Relaxed structures: R3m MoS2(0001) on P4/nmm LaCuOSe(102)

11 cells of MoS2(0001) on 2 of LaCuOSe(102), with [41-50] along [010]; the film is strained by +4.9% and −4.5% in the plane and +0.5% along its normal. The learned potential PET-MAD placed the film on the substrate, for up to three pairs of terminations. DFT then relaxed up to 6 Å on each side of the interface, with the rest of the substrate held and the rest of the film rigid, and the same atoms of each slab alone.

The interface (28 Cu, 28 La, 44 Mo, 28 O, 88 S and 28 Se atoms), relaxed in r2SCAN+rVV10:
244
Lattice="8.0851 0 0 0 11.9122 0 0 0 57.6" pbc="T T F"
O 0 1.399 7.144
O 4.043 1.399 7.144
Se -0.001 9.895 7.502
Se 4.042 9.895 7.502
Cu 0.002 7.51 7.662
Cu 4.044 7.51 7.662
La 4.041 3.62 7.82
La 8.084 3.62 7.82
La 2.017 0.488 7.892
La 6.059 0.488 7.892
Se 2.021 6.237 7.899
Se 6.064 6.237 7.899
O 2.021 2.746 8.587
O 6.063 2.746 8.587
Cu 2.023 8.868 8.587
Cu 6.065 8.868 8.587
Cu 0.005 10.063 9.967
Cu 4.048 10.063 9.967
O -0.001 4.103 10.07
O 4.042 4.103 10.07
Se 0.002 0.611 10.526
Se 4.044 0.611 10.526
La 4.042 6.408 10.693
La 8.084 6.408 10.693
La 2.019 3.207 10.941
La 6.062 3.207 10.941
Se 2.024 8.999 11.052
Se 6.066 8.999 11.052
O 2.022 5.494 11.524
O 6.064 5.494 11.524
Cu 2.024 11.438 11.504
Cu 6.067 11.438 11.504
Cu 0 0.937 13.001
Cu 4.043 0.937 13.001
O 0 6.893 13.001
O 4.043 6.893 13.001
Se 0 3.389 13.488
Se 4.043 3.389 13.488
La 0 9.172 13.647
La 4.043 9.172 13.647
La 2.021 5.986 13.84
La 6.064 5.986 13.84
Se 2.021 11.77 13.999
Se 6.064 11.77 13.999
Cu 2.021 2.309 14.486
Cu 6.064 2.309 14.486
O 2.021 8.265 14.486
O 6.064 8.265 14.486
Cu 0 3.681 15.97
Cu 4.043 3.681 15.97
O 0 9.637 15.97
O 4.043 9.637 15.97
Se 0 6.133 16.457
Se 4.043 6.133 16.457
La 0 0.004 16.616
La 4.043 0.004 16.616
La 2.021 8.729 16.809
La 6.064 8.729 16.809
Se 2.021 2.601 16.968
Se 6.064 2.601 16.968
Cu 2.021 5.053 17.455
Cu 6.064 5.053 17.455
O 2.021 11.009 17.455
O 6.064 11.009 17.455
O 0 0.469 18.939
O 4.043 0.469 18.939
Cu 0 6.425 18.939
Cu 4.043 6.425 18.939
Se 0 8.876 19.426
Se 4.043 8.876 19.426
La 0 2.748 19.585
La 4.043 2.748 19.585
La 2.021 11.473 19.778
La 6.064 11.473 19.778
Se 2.021 5.345 19.937
Se 6.064 5.345 19.937
O 2.021 1.84 20.423
O 6.064 1.84 20.423
Cu 2.021 7.797 20.423
Cu 6.064 7.797 20.423
O 4.04 3.224 21.909
O 8.081 3.223 21.908
Cu 4.034 9.176 21.919
Cu 8.083 9.175 21.919
Se 0.008 11.618 22.347
Se 4.044 11.615 22.363
La 4.035 5.498 22.543
La 8.081 5.494 22.546
La 2.019 2.304 22.748
La 6.06 2.293 22.769
Se 2.017 8.074 22.897
Se 6.059 8.087 22.898
O 2.016 4.599 23.403
O 6.056 4.604 23.393
Cu 2.025 10.53 23.404
Cu 6.069 10.545 23.395
Cu 8.073 11.837 24.839
O 4.028 5.946 24.905
O 8.082 5.938 24.91
Cu 4.074 11.817 24.877
Se 8.033 2.428 25.446
Se 4.058 2.409 25.462
La 4.031 8.229 25.579
La 8.078 8.228 25.565
La 2.016 5.079 25.696
La 6.051 5.09 25.678
Cu 2.001 1.228 25.817
Se 2.022 10.753 25.839
Se 6.096 10.786 25.833
O 6.054 7.345 26.227
O 2.014 7.335 26.257
Cu 6.053 1.257 26.357
S 3.065 0.314 28.843
S 6.011 1.384 28.775
S 0.886 2.486 28.849
S 6.755 4.658 28.85
S 0.143 11.13 28.842
S 3.787 3.589 28.851
S 1.597 5.725 28.896
S 4.52 6.808 28.88
S 7.51 7.908 28.87
S 2.345 8.987 28.89
S 5.265 10.037 28.874
Mo 7.759 1.033 30.367
Mo 2.618 2.115 30.402
Mo 5.548 3.19 30.369
Mo 0.408 4.268 30.416
Mo 3.346 5.361 30.439
Mo 6.289 6.458 30.407
Mo 1.153 7.539 30.436
Mo 4.084 8.614 30.444
Mo 7.027 9.707 30.411
Mo 1.882 10.79 30.415
Mo 4.82 11.863 30.381
S 6.015 1.399 31.914
S 0.864 2.462 31.949
S 6.731 4.633 31.938
S 0.127 11.165 31.95
S 3.085 0.322 31.951
S 3.821 3.545 31.954
S 1.591 5.717 31.979
S 4.55 6.808 31.978
S 7.476 7.904 31.964
S 2.335 8.995 31.985
S 5.282 10.081 31.965
S 1.183 0.698 35.028
S 4.123 1.781 35.028
S 7.064 2.864 35.028
S 1.918 3.947 35.028
S 4.858 5.03 35.028
S 7.798 6.112 35.028
S 2.653 7.195 35.028
S 5.594 8.278 35.028
S 0.448 9.361 35.028
S 3.388 10.444 35.028
S 6.329 11.527 35.028
Mo 2.931 0.334 36.581
Mo 5.871 1.417 36.581
Mo 0.726 2.5 36.581
Mo 3.666 3.583 36.581
Mo 6.606 4.665 36.581
Mo 1.461 5.748 36.581
Mo 4.401 6.831 36.581
Mo 7.341 7.914 36.581
Mo 2.196 8.997 36.581
Mo 5.136 10.08 36.581
Mo 8.076 11.163 36.581
S 1.188 0.699 38.135
S 4.128 1.782 38.135
S 7.068 2.865 38.135
S 1.923 3.947 38.135
S 4.863 5.03 38.135
S 7.803 6.113 38.135
S 2.658 7.196 38.135
S 5.598 8.279 38.135
S 0.453 9.362 38.135
S 3.393 10.445 38.135
S 6.333 11.528 38.135
S 7.553 1.059 41.262
S 2.408 2.142 41.262
S 5.348 3.225 41.262
S 0.203 4.308 41.262
S 3.143 5.391 41.262
S 6.083 6.473 41.262
S 0.938 7.556 41.262
S 3.878 8.639 41.262
S 6.819 9.722 41.262
S 1.673 10.805 41.262
S 4.613 11.888 41.262
Mo 1.216 0.695 42.816
Mo 4.156 1.778 42.816
Mo 7.096 2.861 42.816
Mo 1.951 3.944 42.816
Mo 4.891 5.027 42.816
Mo 7.831 6.109 42.816
Mo 2.686 7.192 42.816
Mo 5.626 8.275 42.816
Mo 0.481 9.358 42.816
Mo 3.421 10.441 42.816
Mo 6.361 11.524 42.816
S 7.558 1.06 44.37
S 2.413 2.143 44.37
S 5.353 3.225 44.37
S 0.208 4.308 44.37
S 3.148 5.391 44.37
S 6.088 6.474 44.37
S 0.943 7.557 44.37
S 3.883 8.64 44.37
S 6.823 9.723 44.37
S 1.678 10.806 44.37
S 4.618 11.889 44.37
S 2.769 0.349 47.404
S 5.709 1.432 47.404
S 0.564 2.515 47.404
S 3.504 3.598 47.404
S 6.444 4.681 47.404
S 1.299 5.764 47.404
S 4.239 6.847 47.404
S 7.179 7.93 47.404
S 2.034 9.012 47.404
S 4.974 10.095 47.404
S 7.914 11.178 47.404
Mo 7.456 1.07 48.956
Mo 2.311 2.153 48.956
Mo 5.251 3.236 48.956
Mo 0.106 4.319 48.956
Mo 3.046 5.402 48.956
Mo 5.986 6.484 48.956
Mo 0.841 7.567 48.956
Mo 3.781 8.65 48.956
Mo 6.721 9.733 48.956
Mo 1.576 10.816 48.956
Mo 4.516 11.899 48.956
S 2.772 0.351 50.51
S 5.712 1.434 50.51
S 0.567 2.517 50.51
S 3.507 3.6 50.51
S 6.447 4.683 50.51
S 1.302 5.766 50.51
S 4.242 6.849 50.51
S 7.182 7.932 50.51
S 2.037 9.014 50.51
S 4.977 10.097 50.51
S 7.917 11.18 50.51

The strained slab of R3m MoS2(0001) alone (44 Mo and 88 S atoms), relaxed in r2SCAN+rVV10:
132
Lattice="8.0851 0 0 0 11.9122 0 0 0 35.84" pbc="T T F"
S 3.075 0.319 7.097
S 6.015 1.402 7.096
S 0.869 2.485 7.096
S 3.809 3.568 7.097
S 6.75 4.65 7.097
S 1.604 5.734 7.097
S 4.544 6.817 7.097
S 7.484 7.9 7.097
S 2.34 8.983 7.097
S 5.28 10.066 7.097
S 0.135 11.148 7.097
Mo 7.762 1.038 8.646
Mo 2.617 2.121 8.647
Mo 5.557 3.204 8.647
Mo 0.412 4.286 8.647
Mo 3.352 5.37 8.647
Mo 6.292 6.452 8.647
Mo 1.147 7.536 8.647
Mo 4.087 8.619 8.647
Mo 7.027 9.702 8.647
Mo 1.882 10.785 8.647
Mo 4.822 11.867 8.647
S 3.075 0.319 10.196
S 6.015 1.402 10.196
S 0.87 2.484 10.196
S 3.81 3.567 10.196
S 6.75 4.65 10.196
S 1.605 5.734 10.196
S 4.545 6.816 10.196
S 7.485 7.899 10.196
S 2.34 8.982 10.196
S 5.28 10.066 10.196
S 0.135 11.149 10.196
S 1.205 0.702 13.248
S 4.145 1.785 13.248
S 7.085 2.868 13.248
S 1.94 3.951 13.248
S 4.88 5.034 13.248
S 7.82 6.117 13.248
S 2.675 7.199 13.248
S 5.615 8.282 13.248
S 0.47 9.365 13.248
S 3.41 10.448 13.248
S 6.35 11.531 13.248
Mo 2.952 0.338 14.802
Mo 5.892 1.421 14.802
Mo 0.747 2.504 14.802
Mo 3.687 3.587 14.802
Mo 6.627 4.67 14.802
Mo 1.482 5.753 14.802
Mo 4.422 6.836 14.802
Mo 7.362 7.918 14.802
Mo 2.217 9.001 14.802
Mo 5.157 10.084 14.802
Mo 0.012 11.167 14.802
S 1.21 0.703 16.355
S 4.15 1.786 16.355
S 7.09 2.869 16.355
S 1.945 3.951 16.355
S 4.885 5.034 16.355
S 7.825 6.117 16.355
S 2.68 7.2 16.355
S 5.62 8.283 16.355
S 0.475 9.366 16.355
S 3.415 10.449 16.355
S 6.355 11.532 16.355
S 7.575 1.063 19.482
S 2.43 2.146 19.482
S 5.37 3.229 19.482
S 0.225 4.312 19.482
S 3.165 5.395 19.482
S 6.105 6.478 19.482
S 0.96 7.561 19.482
S 3.9 8.643 19.482
S 6.84 9.726 19.482
S 1.695 10.809 19.482
S 4.635 11.892 19.482
Mo 1.237 0.699 21.036
Mo 4.177 1.782 21.036
Mo 7.117 2.865 21.036
Mo 1.972 3.948 21.036
Mo 4.912 5.031 21.036
Mo 7.852 6.114 21.036
Mo 2.707 7.197 21.036
Mo 5.647 8.279 21.036
Mo 0.502 9.362 21.036
Mo 3.442 10.445 21.036
Mo 6.382 11.528 21.036
S 7.58 1.064 22.59
S 2.435 2.147 22.59
S 5.375 3.229 22.59
S 0.23 4.312 22.59
S 3.17 5.395 22.59
S 6.11 6.478 22.59
S 0.965 7.561 22.59
S 3.905 8.644 22.59
S 6.845 9.727 22.59
S 1.7 10.81 22.59
S 4.64 11.893 22.59
S 2.79 0.353 25.625
S 5.73 1.436 25.625
S 0.585 2.519 25.625
S 3.525 3.602 25.625
S 6.465 4.685 25.625
S 1.32 5.768 25.625
S 4.26 6.851 25.625
S 7.2 7.934 25.625
S 2.055 9.017 25.625
S 4.995 10.099 25.625
S 7.935 11.182 25.625
Mo 7.478 1.074 27.176
Mo 2.332 2.157 27.176
Mo 5.272 3.24 27.176
Mo 0.127 4.323 27.176
Mo 3.067 5.406 27.176
Mo 6.008 6.489 27.176
Mo 0.862 7.572 27.176
Mo 3.802 8.654 27.176
Mo 6.742 9.737 27.176
Mo 1.597 10.82 27.176
Mo 4.537 11.903 27.176
S 2.794 0.355 28.73
S 5.734 1.438 28.73
S 0.589 2.521 28.73
S 3.529 3.604 28.73
S 6.469 4.687 28.73
S 1.324 5.77 28.73
S 4.264 6.853 28.73
S 7.204 7.936 28.73
S 2.059 9.019 28.73
S 4.999 10.101 28.73
S 7.939 11.184 28.73
